Relaxed surfaces of SbYSi2Te6As8 (P3)

Miller indices refer to the conventional cell with roughly a = 7.2 Å, c = 12.6 Å. A slab's termination, or an adsorbate's site, needn't be the most stable one. Unless it was free, the lattice is the bulk crystal's, which may come from another functional.

A (0001) slab (8 As, 1 Sb, 2 Si, 6 Te and 1 Y atoms), relaxed in r2SCAN+rVV10 with the first 4 atoms held:
18
Lattice="7.1782 0 0 -3.5891 6.2165 0 0 0 24.2674" pbc="T T F"
Te 4.795 0.076 12.702
Te 1.257 2.026 12.702
Te 4.715 4.115 12.702
Si 0 0 13.499
As 5.365 1.019 7.618
As 1.789 1.061 7.618
As 0 4.144 7.615
As 3.614 4.137 7.618
As -0.027 2.069 8.978
As 3.589 2.072 8.997
As -1.783 5.205 8.978
As 1.81 5.159 8.978
Sb 0 4.144 14.624
Y 3.589 2.072 14.715
Si 0 0 15.803
Te -1.159 2.074 16.622
Te 2.372 4.176 16.622
Te -1.213 6.183 16.622

A (0001) slab (8 As, 1 Sb, 2 Si, 6 Te and 1 Y atoms), relaxed in r2SCAN+rVV10 with the first 4 atoms held:
18
Lattice="7.1782 0 0 -3.5891 6.2165 0 0 0 24.1591" pbc="T T F"
Si 0 0 10.755
Te -1.138 2.095 11.566
Te 2.344 4.183 11.566
Te -1.206 6.155 11.566
Te 4.8 0.061 7.648
Te 1.243 2.029 7.648
Te 4.725 4.126 7.648
Si 0 0 8.452
Sb 0 4.144 9.537
Y 3.589 2.072 9.669
As 5.372 1.009 15.175
As 1.777 1.06 15.175
As 0 4.144 15.156
As 3.618 4.148 15.175
As -0.027 2.079 16.535
As 3.589 2.072 16.536
As -1.775 5.2 16.535
As 1.802 5.153 16.535
